Relaxed structures: PtGa with Ni on 1 of 12 Pt sites and Al on 5 of 12 Ga sites

The cell and atoms relaxed within their starting symmetry. The learned potential PET-MAD chose the sites of any additives.

The crystal (Al5Ga7NiPt11), relaxed in r2SCAN:
24
Lattice="6.9027 0.0006 -0.0019 -3.4508 5.9793 0.0035 -0.0024 0.0036 8.4497" pbc="T T T"
Pt 3.488 4.004 0.573
Ga -0.025 5.939 0.806
Pt 5.892 0.622 1.67
Pt 1.687 1.838 1.676
Ni -0.739 3.567 1.702
Ga 4.122 2.377 2.545
Ga 1.673 4.251 2.547
Ga -2.348 5.319 2.534
Pt -0.018 5.969 3.398
Ga -0.025 2.032 3.578
Pt 2.413 2.596 4.528
Pt -1.709 3.779 4.514
Pt 2.769 5.587 4.515
Al 1.732 0.242 5.377
Al 4.523 1.367 5.37
Al 0.652 4.368 5.379
Pt 0.005 1.974 6.186
Al 3.452 3.995 6.429
Pt 2.792 1.603 7.307
Pt -1.058 4.587 7.334
Pt 1.738 5.762 7.311
Al 0.656 0.387 8.172
Ga 5.202 2.255 8.227
Ga 1.067 3.363 8.193
